Relaxed structures from a DFT study of the reaction B(CH3)3(g) → B(CH3)2* + CH3* (dissociative adsorption) at two neighbouring rebonded atoms at a step's foot (bare Si and bare Si) on otherwise H-covered Si(001)-2×1 with rebonded SB steps

They can include metastable forms and reference structures, such as a clean host or a free molecule. Learned potentials proposed many of the starting structures, and made any amorphous part.

A slab (BC3H99Si204), relaxed in r2SCAN+rVV10 with the first 128 atoms held:
307
Lattice="15.3748 0 0 0 30.7495 0 0 0 25" pbc="T T F"
H 1.922 0.789 6
H 5.766 0.789 6
H 9.609 0.789 6
H 13.453 0.789 6
H 1.922 3.055 6
H 5.766 3.055 6
H 9.609 3.055 6
H 13.453 3.055 6
H 1.922 4.633 6
H 5.766 4.633 6
H 9.609 4.633 6
H 13.453 4.633 6
H 1.922 6.899 6
H 5.766 6.899 6
H 9.609 6.899 6
H 13.453 6.899 6
H 1.922 8.476 6
H 5.766 8.476 6
H 9.609 8.476 6
H 13.453 8.476 6
H 1.922 10.742 6
H 5.766 10.742 6
H 9.609 10.742 6
H 13.453 10.742 6
H 1.922 12.32 6
H 5.766 12.32 6
H 9.609 12.32 6
H 13.453 12.32 6
H 1.922 14.586 6
H 5.766 14.586 6
H 9.609 14.586 6
H 13.453 14.586 6
H 1.922 16.164 6
H 5.766 16.164 6
H 9.609 16.164 6
H 13.453 16.164 6
H 1.922 18.43 6
H 5.766 18.43 6
H 9.609 18.43 6
H 13.453 18.43 6
H 1.922 20.007 6
H 5.766 20.007 6
H 9.609 20.007 6
H 13.453 20.007 6
H 1.922 22.273 6
H 5.766 22.273 6
H 9.609 22.273 6
H 13.453 22.273 6
H 1.922 23.851 6
H 5.766 23.851 6
H 9.609 23.851 6
H 13.453 23.851 6
H 1.922 26.117 6
H 5.766 26.117 6
H 9.609 26.117 6
H 13.453 26.117 6
H 1.922 27.695 6
H 5.766 27.695 6
H 9.609 27.695 6
H 13.453 27.695 6
H 1.922 29.961 6
H 5.766 29.961 6
H 9.609 29.961 6
H 13.453 29.961 6
Si 1.922 1.922 6.968
Si 5.766 1.922 6.968
Si 9.609 1.922 6.968
Si 13.453 1.922 6.968
Si 1.922 5.766 6.968
Si 5.766 5.766 6.968
Si 9.609 5.766 6.968
Si 13.453 5.766 6.968
Si 1.922 9.609 6.968
Si 5.766 9.609 6.968
Si 9.609 9.609 6.968
Si 13.453 9.609 6.968
Si 1.922 13.453 6.968
Si 5.766 13.453 6.968
Si 9.609 13.453 6.968
Si 13.453 13.453 6.968
Si 1.922 17.297 6.968
Si 5.766 17.297 6.968
Si 9.609 17.297 6.968
Si 13.453 17.297 6.968
Si 1.922 21.14 6.968
Si 5.766 21.14 6.968
Si 9.609 21.14 6.968
Si 13.453 21.14 6.968
Si 1.922 24.984 6.968
Si 5.766 24.984 6.968
Si 9.609 24.984 6.968
Si 13.453 24.984 6.968
Si 1.922 28.828 6.968
Si 5.766 28.828 6.968
Si 9.609 28.828 6.968
Si 13.453 28.828 6.968
Si 0 1.922 8.327
Si 3.844 1.922 8.327
Si 7.687 1.922 8.327
Si 11.531 1.922 8.327
Si 0 5.766 8.327
Si 3.844 5.766 8.327
Si 7.687 5.766 8.327
Si 11.531 5.766 8.327
Si 0 9.609 8.327
Si 3.844 9.609 8.327
Si 7.687 9.609 8.327
Si 11.531 9.609 8.327
Si 0 13.453 8.327
Si 3.844 13.453 8.327
Si 7.687 13.453 8.327
Si 11.531 13.453 8.327
Si 0 17.297 8.327
Si 3.844 17.297 8.327
Si 7.687 17.297 8.327
Si 11.531 17.297 8.327
Si 0 21.14 8.327
Si 3.844 21.14 8.327
Si 7.687 21.14 8.327
Si 11.531 21.14 8.327
Si 0 24.984 8.327
Si 3.844 24.984 8.327
Si 7.687 24.984 8.327
Si 11.531 24.984 8.327
Si 0 28.828 8.327
Si 3.844 28.828 8.327
Si 7.687 28.828 8.327
Si 11.531 28.828 8.327
Si 3.842 3.844 9.63
Si 7.689 3.844 9.631
Si 11.531 3.844 9.631
Si 15.373 3.844 9.63
Si 3.864 11.52 9.627
Si 7.67 11.53 9.607
Si 11.571 11.528 9.612
Si 15.344 11.524 9.624
Si 3.863 26.911 9.616
Si 7.668 26.911 9.616
Si 11.551 26.911 9.615
Si 15.355 26.911 9.615
Si 3.864 15.382 9.668
Si 7.662 15.382 9.666
Si 11.562 15.383 9.667
Si 15.349 15.381 9.668
Si 3.876 19.219 9.711
Si 7.655 19.219 9.711
Si 11.565 19.219 9.71
Si 15.342 19.219 9.71
Si 3.869 23.057 9.669
Si 7.663 23.057 9.669
Si 11.556 23.057 9.668
Si 15.35 23.057 9.668
Si 3.837 7.717 9.794
Si 7.685 7.712 9.786
Si 11.544 7.713 9.79
Si 15.361 7.72 9.803
Si -0.001 30.718 9.793
Si 3.846 30.719 9.795
Si 7.684 30.718 9.793
Si 11.533 30.718 9.794
Si 9.615 11.535 10.84
Si 1.92 3.844 10.944
Si 5.765 3.84 10.943
Si 9.61 3.845 10.947
Si 13.453 3.846 10.947
Si 1.916 11.496 10.873
Si 9.611 15.403 10.942
Si 1.922 26.94 10.869
Si 9.609 26.941 10.869
Si 5.787 11.58 10.977
Si 13.448 11.563 10.99
Si 1.919 15.38 10.955
Si 1.921 19.219 11.006
Si 9.61 19.226 11.006
Si 1.922 23.056 10.953
Si 9.61 23.059 10.952
Si 5.766 26.857 10.958
Si 13.453 26.857 10.957
Si 5.763 15.438 11.067
Si 13.455 15.425 11.075
Si 5.766 23.01 11.073
Si 13.453 23.01 11.072
Si 9.611 7.736 11.205
Si 1.916 7.757 11.238
Si 5.766 7.756 11.237
Si 5.766 19.221 11.174
Si 13.454 19.22 11.174
Si 1.922 30.679 11.234
Si 5.765 30.659 11.245
Si 9.607 30.677 11.231
Si 13.455 30.657 11.241
Si 13.444 7.792 11.272
Si 9.64 13.424 12.147
Si 1.912 13.393 12.165
Si 1.922 25.043 12.161
Si 9.609 25.045 12.161
Si 5.754 13.485 12.338
Si 13.443 13.472 12.344
Si 1.92 17.27 12.305
Si 9.614 17.28 12.305
Si 1.922 21.168 12.304
Si 9.61 21.174 12.304
Si 5.766 24.967 12.338
Si 13.453 24.967 12.338
Si 1.92 2.009 12.428
Si 5.766 2.002 12.428
Si 9.607 2.005 12.423
Si 13.455 1.999 12.42
Si 1.918 5.676 12.431
Si 5.765 5.673 12.431
Si 9.617 5.675 12.439
Si 13.447 5.684 12.434
Si 9.701 9.834 12.432
Si 1.905 9.849 12.531
Si 1.922 28.588 12.525
Si 9.609 28.589 12.524
Si 5.744 9.838 12.587
Si 13.387 9.885 12.624
Si 5.765 17.276 12.558
Si 13.454 17.274 12.554
Si 5.766 21.167 12.557
Si 13.453 21.166 12.555
Si 5.765 28.558 12.559
Si 13.454 28.558 12.558
Si 7.789 10.72 13.455
Si 7.763 13.204 13.531
Si 3.844 2.636 13.642
Si 7.688 2.637 13.641
Si 11.533 2.621 13.632
Si 15.371 2.636 13.641
Si 3.841 5.047 13.643
Si 7.689 5.05 13.646
Si 15.369 5.048 13.645
Si 0.053 13.131 13.574
Si 3.775 13.143 13.572
Si 11.467 13.121 13.579
Si 0.062 25.304 13.567
Si 3.781 25.304 13.567
Si 7.75 25.305 13.567
Si 11.469 25.306 13.567
Si 11.535 5.027 13.654
Si 3.802 10.647 13.747
Si 0.024 27.802 13.736
Si 3.82 27.802 13.736
Si 7.711 27.803 13.736
Si 11.508 27.804 13.735
Si 0.002 10.629 13.752
Si 0.114 17.182 13.805
Si 3.726 17.184 13.805
Si 7.806 17.191 13.802
Si 11.419 17.187 13.806
Si 0.116 21.257 13.804
Si 3.728 21.258 13.804
Si 7.804 21.261 13.804
Si 11.417 21.261 13.804
Si 11.439 10.612 13.882
H 10.188 7.876 14.946
Si 0.705 15.067 14.902
Si 3.126 15.075 14.906
Si 8.425 15.092 14.913
Si 10.842 15.068 14.894
Si 0.711 23.371 14.901
Si 3.132 23.371 14.901
Si 8.4 23.373 14.901
Si 10.82 23.374 14.901
H 3.844 2.109 15.039
H 7.688 2.111 15.038
H 11.532 2.089 15.027
H 15.372 2.107 15.037
H 0.001 5.571 15.043
H 3.844 5.574 15.041
H 7.684 5.575 15.043
Si 0.713 19.22 14.98
Si 3.128 19.221 14.982
Si 8.406 19.226 14.982
Si 10.821 19.224 14.98
H 11.532 5.503 15.064
H 0.039 28.294 15.146
H 3.804 28.293 15.146
H 7.727 28.294 15.146
H 11.492 28.295 15.145
H 0.069 10.153 15.165
H 3.802 10.153 15.155
H 8.594 10.191 15.179
H 11.876 7.929 15.45
C 10.877 8.31 15.686
B 10.812 9.923 15.768
C 9.323 10.491 16.023
H 9.232 11.577 16.124
H 0.225 15.073 16.317
H 3.616 15.07 16.317
H 7.913 15.062 16.315
H 11.318 15.075 16.31
H 0.227 23.37 16.314
H 3.617 23.37 16.314
H 7.915 23.372 16.314
H 11.305 23.373 16.314
H 0.221 19.22 16.391
H 3.623 19.22 16.391
H 7.91 19.223 16.391
H 11.312 19.225 16.391
H 10.597 7.87 16.653
H 12.88 10.271 16.664
C 11.852 10.607 16.828
H 11.853 11.702 16.807
H 8.831 10.025 16.886
H 11.574 10.307 17.846

A slab (BC3H99Si204), relaxed in r2SCAN+rVV10 with the first 128 atoms held:
307
Lattice="15.3748 0 0 0 30.7495 0 0 0 25" pbc="T T F"
H 1.922 0.789 6
H 5.766 0.789 6
H 9.609 0.789 6
H 13.453 0.789 6
H 1.922 3.055 6
H 5.766 3.055 6
H 9.609 3.055 6
H 13.453 3.055 6
H 1.922 4.633 6
H 5.766 4.633 6
H 9.609 4.633 6
H 13.453 4.633 6
H 1.922 6.899 6
H 5.766 6.899 6
H 9.609 6.899 6
H 13.453 6.899 6
H 1.922 8.476 6
H 5.766 8.476 6
H 9.609 8.476 6
H 13.453 8.476 6
H 1.922 10.742 6
H 5.766 10.742 6
H 9.609 10.742 6
H 13.453 10.742 6
H 1.922 12.32 6
H 5.766 12.32 6
H 9.609 12.32 6
H 13.453 12.32 6
H 1.922 14.586 6
H 5.766 14.586 6
H 9.609 14.586 6
H 13.453 14.586 6
H 1.922 16.164 6
H 5.766 16.164 6
H 9.609 16.164 6
H 13.453 16.164 6
H 1.922 18.43 6
H 5.766 18.43 6
H 9.609 18.43 6
H 13.453 18.43 6
H 1.922 20.007 6
H 5.766 20.007 6
H 9.609 20.007 6
H 13.453 20.007 6
H 1.922 22.273 6
H 5.766 22.273 6
H 9.609 22.273 6
H 13.453 22.273 6
H 1.922 23.851 6
H 5.766 23.851 6
H 9.609 23.851 6
H 13.453 23.851 6
H 1.922 26.117 6
H 5.766 26.117 6
H 9.609 26.117 6
H 13.453 26.117 6
H 1.922 27.695 6
H 5.766 27.695 6
H 9.609 27.695 6
H 13.453 27.695 6
H 1.922 29.961 6
H 5.766 29.961 6
H 9.609 29.961 6
H 13.453 29.961 6
Si 1.922 1.922 6.968
Si 5.766 1.922 6.968
Si 9.609 1.922 6.968
Si 13.453 1.922 6.968
Si 1.922 5.766 6.968
Si 5.766 5.766 6.968
Si 9.609 5.766 6.968
Si 13.453 5.766 6.968
Si 1.922 9.609 6.968
Si 5.766 9.609 6.968
Si 9.609 9.609 6.968
Si 13.453 9.609 6.968
Si 1.922 13.453 6.968
Si 5.766 13.453 6.968
Si 9.609 13.453 6.968
Si 13.453 13.453 6.968
Si 1.922 17.297 6.968
Si 5.766 17.297 6.968
Si 9.609 17.297 6.968
Si 13.453 17.297 6.968
Si 1.922 21.14 6.968
Si 5.766 21.14 6.968
Si 9.609 21.14 6.968
Si 13.453 21.14 6.968
Si 1.922 24.984 6.968
Si 5.766 24.984 6.968
Si 9.609 24.984 6.968
Si 13.453 24.984 6.968
Si 1.922 28.828 6.968
Si 5.766 28.828 6.968
Si 9.609 28.828 6.968
Si 13.453 28.828 6.968
Si 0 1.922 8.327
Si 3.844 1.922 8.327
Si 7.687 1.922 8.327
Si 11.531 1.922 8.327
Si 0 5.766 8.327
Si 3.844 5.766 8.327
Si 7.687 5.766 8.327
Si 11.531 5.766 8.327
Si 0 9.609 8.327
Si 3.844 9.609 8.327
Si 7.687 9.609 8.327
Si 11.531 9.609 8.327
Si 0 13.453 8.327
Si 3.844 13.453 8.327
Si 7.687 13.453 8.327
Si 11.531 13.453 8.327
Si 0 17.297 8.327
Si 3.844 17.297 8.327
Si 7.687 17.297 8.327
Si 11.531 17.297 8.327
Si 0 21.14 8.327
Si 3.844 21.14 8.327
Si 7.687 21.14 8.327
Si 11.531 21.14 8.327
Si 0 24.984 8.327
Si 3.844 24.984 8.327
Si 7.687 24.984 8.327
Si 11.531 24.984 8.327
Si 0 28.828 8.327
Si 3.844 28.828 8.327
Si 7.687 28.828 8.327
Si 11.531 28.828 8.327
Si 3.841 3.843 9.63
Si 7.688 3.844 9.631
Si 11.531 3.844 9.631
Si 15.373 3.844 9.63
Si 3.866 11.52 9.628
Si 7.669 11.53 9.606
Si 11.575 11.529 9.609
Si 15.344 11.524 9.625
Si 3.863 26.911 9.616
Si 7.668 26.911 9.616
Si 11.551 26.911 9.615
Si 15.355 26.911 9.615
Si 3.865 15.381 9.67
Si 7.662 15.382 9.667
Si 11.561 15.383 9.668
Si 15.349 15.381 9.668
Si 3.877 19.218 9.711
Si 7.655 19.219 9.711
Si 11.565 19.219 9.71
Si 15.342 19.219 9.71
Si 3.869 23.057 9.669
Si 7.663 23.057 9.669
Si 11.556 23.057 9.668
Si 15.35 23.057 9.668
Si 3.837 7.717 9.794
Si 7.683 7.713 9.785
Si 11.545 7.713 9.79
Si 15.361 7.721 9.803
Si 3.845 30.719 9.795
Si 7.685 30.718 9.794
Si 11.533 30.719 9.794
Si 15.373 30.718 9.793
Si 9.619 11.538 10.829
Si 1.92 3.844 10.945
Si 5.765 3.839 10.943
Si 9.61 3.845 10.946
Si 13.452 3.847 10.947
Si 1.917 11.495 10.873
Si 9.61 15.401 10.945
Si 1.922 26.94 10.869
Si 9.609 26.941 10.869
Si 5.788 11.577 10.979
Si 13.447 11.56 10.992
Si 1.92 15.38 10.955
Si 1.922 19.218 11.006
Si 9.611 19.225 11.006
Si 1.922 23.056 10.953
Si 9.61 23.059 10.952
Si 5.766 26.857 10.958
Si 13.453 26.857 10.957
Si 5.765 15.434 11.07
Si 13.455 15.424 11.075
Si 5.766 23.009 11.073
Si 13.453 23.01 11.072
Si 9.61 7.738 11.201
Si 1.915 7.757 11.238
Si 5.765 7.756 11.237
Si 5.766 19.219 11.175
Si 13.454 19.219 11.173
Si 1.921 30.679 11.234
Si 5.765 30.658 11.245
Si 9.608 30.678 11.232
Si 13.454 30.658 11.243
Si 13.445 7.795 11.272
Si 9.64 13.419 12.148
Si 1.913 13.392 12.165
Si 1.922 25.043 12.161
Si 9.61 25.045 12.161
Si 5.757 13.48 12.344
Si 13.442 13.47 12.343
Si 1.921 17.269 12.305
Si 9.615 17.28 12.306
Si 1.922 21.168 12.304
Si 9.611 21.173 12.304
Si 5.766 24.967 12.338
Si 13.453 24.967 12.338
Si 1.919 2.009 12.429
Si 5.765 2.002 12.428
Si 9.607 2.007 12.425
Si 13.454 2.001 12.422
Si 1.917 5.676 12.431
Si 5.763 5.673 12.43
Si 9.614 5.678 12.434
Si 13.449 5.687 12.432
Si 9.704 9.842 12.416
Si 1.904 9.849 12.532
Si 1.922 28.588 12.525
Si 9.609 28.589 12.525
Si 5.744 9.836 12.589
Si 13.38 9.885 12.631
Si 5.766 17.274 12.56
Si 13.454 17.274 12.553
Si 5.766 21.166 12.557
Si 13.454 21.166 12.555
Si 5.765 28.557 12.559
Si 13.453 28.558 12.558
Si 7.792 10.704 13.459
Si 7.768 13.2 13.539
Si 3.843 2.636 13.642
Si 7.687 2.638 13.641
Si 11.532 2.627 13.635
Si 15.371 2.638 13.642
Si 3.84 5.047 13.644
Si 7.688 5.05 13.643
Si 11.534 5.034 13.649
Si 15.369 5.049 13.646
Si 0.053 13.13 13.573
Si 3.774 13.141 13.574
Si 11.467 13.117 13.578
Si 0.062 25.304 13.567
Si 3.781 25.303 13.567
Si 7.75 25.305 13.567
Si 11.469 25.306 13.567
Si 3.8 10.645 13.75
Si 0.024 27.802 13.736
Si 3.82 27.802 13.736
Si 7.711 27.803 13.736
Si 11.508 27.804 13.736
Si 0 10.628 13.753
Si 0.114 17.181 13.804
Si 3.727 17.183 13.805
Si 7.808 17.19 13.804
Si 11.42 17.185 13.806
Si 0.116 21.257 13.803
Si 3.728 21.257 13.804
Si 7.804 21.26 13.804
Si 11.417 21.261 13.804
Si 11.427 10.603 13.896
Si 0.705 15.067 14.902
Si 3.126 15.074 14.907
Si 8.431 15.092 14.916
Si 10.848 15.065 14.893
Si 0.711 23.37 14.9
Si 3.132 23.37 14.901
Si 8.4 23.373 14.901
Si 10.821 23.373 14.901
H 3.843 2.109 15.039
H 7.687 2.113 15.039
H 11.53 2.098 15.032
H 15.372 2.108 15.038
H 0 5.573 15.044
H 3.844 5.574 15.041
H 7.684 5.576 15.041
Si 0.713 19.219 14.98
Si 3.128 19.221 14.982
Si 8.407 19.226 14.983
Si 10.822 19.224 14.98
H 11.527 5.526 15.056
H 0.039 28.293 15.146
H 3.804 28.293 15.146
H 7.727 28.294 15.146
H 11.492 28.295 15.145
H 9.002 8.64 15.202
H 0.065 10.156 15.167
H 3.798 10.151 15.157
H 8.593 10.397 15.23
H 11.564 7.862 15.342
C 9.216 9.571 15.738
B 10.788 9.975 15.82
C 11.675 8.636 16.109
H 12.743 8.863 16.194
H 0.224 15.072 16.316
H 3.615 15.07 16.318
H 7.917 15.061 16.317
H 11.328 15.073 16.307
H 0.227 23.369 16.314
H 3.617 23.37 16.314
H 7.915 23.372 16.314
H 11.305 23.372 16.314
H 0.221 19.219 16.39
H 3.623 19.219 16.391
H 7.912 19.224 16.392
H 11.314 19.225 16.39
H 10.437 12.104 16.582
H 8.728 9.518 16.72
C 11.051 11.224 16.814
H 12.093 11.56 16.828
H 11.365 8.183 17.06
H 10.8 10.934 17.844
